Relaxed crystal structures

Ta4CN3H3 (P-6m2), relaxed in r2SCAN:
{"group": "P-6m2", "cell": {"a": 6.199, "c": 2.86}, "sites": [["Ta", "3k", 0.1695, 0.8305, 0.5], ["Ta", "1f", "2/3", "1/3", 0.5], ["N", "3j", 0.4914, 0.5086, 0], ["C", "1a", 0, 0, 0], ["H", "3k", 0.8351, 0.1649, 0.5]]}

Ta4C3N (Pm-3m), relaxed in PBEsol:
{"group": "Pm-3m", "cell": {"a": 4.424}, "sites": [["Ta", "1a", 0, 0, 0], ["Ta", "3c", 0, 0.5, 0.5], ["C", "3d", 0.5, 0, 0], ["N", "1b", 0.5, 0.5, 0.5]]}

Ta3C2N (Immm), relaxed in r2SCAN:
{"group": "Immm", "cell": {"a": 3.149, "b": 9.485, "c": 4.416}, "sites": [["N", "2a", 0, 0, 0], ["C", "4g", 0, 0.3373, 0], ["Ta", "2c", 0.5, 0.5, 0], ["Ta", "4h", 0, 0.3223, 0.5]]}

Ta20C16N4H (P1), no spin, relaxed in r2SCAN:
{"group": "P1", "cell": {"a": 8.374, "b": 8.358, "c": 8.917, "alpha": 57.94, "beta": 57.91, "gamma": 73.71}, "sites": [["H", "1a", 0.044, 0.0883, 0.9891], ["N", "1a", 0.9907, 0.9807, 0.0034], ["N", "1a", 0.0012, 0.0001, 0.504], ["N", "1a", 0.4995, 0.5, 0.7495], ["N", "1a", 0.4999, 0.5001, 0.2496], ["Ta", "1a", -0.0024, -0.0059, 0.284], ["Ta", "1a", -0.0004, -0.001, 0.7354], ["Ta", "1a", 0.4989, 0.5016, 0.499], ["Ta", "1a", 0.4966, 0.5003, 0.0016], ["C", "1a", 0.1994, 0.3947, 0.7022], ["C", "1a", 0.2008, 0.3955, 0.2014], ["C", "1a", 0.7999, 0.6027, 0.2985], ["C", "1a", 0.7966, 0.606, 0.7987], ["C", "1a", 0.6024, 0.2009, 0.0977], ["C", "1a", 0.6072, 0.2032, 0.5943], ["C", "1a", 0.3981, 0.8002, 0.9004], ["C", "1a", 0.3968, 0.7987, 0.4021], ["C", "1a", 0.7003, 0.8977, 0.4497], ["C", "1a", 0.6991, 0.898, 0.9529], ["C", "1a", 0.2981, 0.1, 0.0475], ["C", "1a", 0.3014, 0.1015, 0.5495], ["C", "1a", 0.1029, 0.6982, 0.8507], ["C", "1a", 0.1021, 0.6992, 0.3481], ["C", "1a", 0.8984, 0.3005, 0.6517], ["C", "1a", 0.8994, 0.2974, 0.1483], ["Ta", "1a", 0.3327, 0.1111, 0.7745], ["Ta", "1a", 0.3108, 0.1088, 0.2908], ["Ta", "1a", 0.6835, 0.8908, 0.212], ["Ta", "1a", 0.6929, 0.8889, 0.7105], ["Ta", "1a", 0.8827, 0.3299, 0.8904], ["Ta", "1a", 0.891, 0.3102, 0.4], ["Ta", "1a", 0.1105, 0.6834, 0.1024], ["Ta", "1a", 0.1115, 0.6906, 0.6], ["Ta", "1a", 0.8103, 0.6118, 0.5353], ["Ta", "1a", 0.8099, 0.6105, 0.0429], ["Ta", "1a", 0.1895, 0.3857, 0.959], ["Ta", "1a", 0.191, 0.3894, 0.4623], ["Ta", "1a", 0.3905, 0.8092, 0.6517], ["Ta", "1a", 0.3882, 0.8113, 0.1484], ["Ta", "1a", 0.611, 0.1914, 0.852], ["Ta", "1a", 0.6141, 0.1905, 0.3431]]}

Ta4C3N (I4/mmm), relaxed in r2SCAN:
{"group": "I4/mmm", "cell": {"a": 4.443, "c": 8.918}, "sites": [["N", "2a", 0, 0, 0], ["C", "2b", 0, 0, 0.5], ["C", "4d", 0, 0.5, 0.25], ["Ta", "4c", 0, 0.5, 0], ["Ta", "4e", 0, 0, 0.2585]]}

Ta5C4N (R-3m), relaxed in r2SCAN:
{"group": "R-3m", "cell": {"a": 3.145, "c": 38.622}, "sites": [["N", "3a", 0, 0, 0], ["C", "6c", 0, 0, 0.2001], ["C", "6c", 0, 0, 0.3995], ["Ta", "6c", 0, 0, 0.0993], ["Ta", "6c", 0, 0, 0.2985], ["Ta", "3b", 0, 0, 0.5]]}

Ta5C4N (P63/mmc), relaxed in r2SCAN:
{"group": "P6_3/mmc", "cell": {"a": 3.134, "c": 26.087}, "sites": [["Ta", "2a", 0, 0, 0], ["C", "4f", "1/3", "2/3", 0.0496], ["Ta", "4f", "1/3", "2/3", 0.6003], ["C", "4e", 0, 0, 0.1489], ["Ta", "4f", "1/3", "2/3", 0.1953], ["N", "2d", "1/3", "2/3", 0.75]]}

Ta5C4N (R3m), relaxed in r2SCAN:
{"group": "R3m", "cell": {"a": 3.117, "c": 39.502}, "sites": [["Ta", "3a", 0, 0, 0], ["Ta", "3a", 0, 0, 0.0727], ["Ta", "3a", 0, 0, 0.2675], ["Ta", "3a", 0, 0, 0.5355], ["Ta", "3a", 0, 0, 0.8017], ["C", "3a", 0, 0, 0.169], ["C", "3a", 0, 0, 0.4365], ["C", "3a", 0, 0, 0.6339], ["C", "3a", 0, 0, 0.9017], ["N", "3a", 0, 0, 0.7031]]}
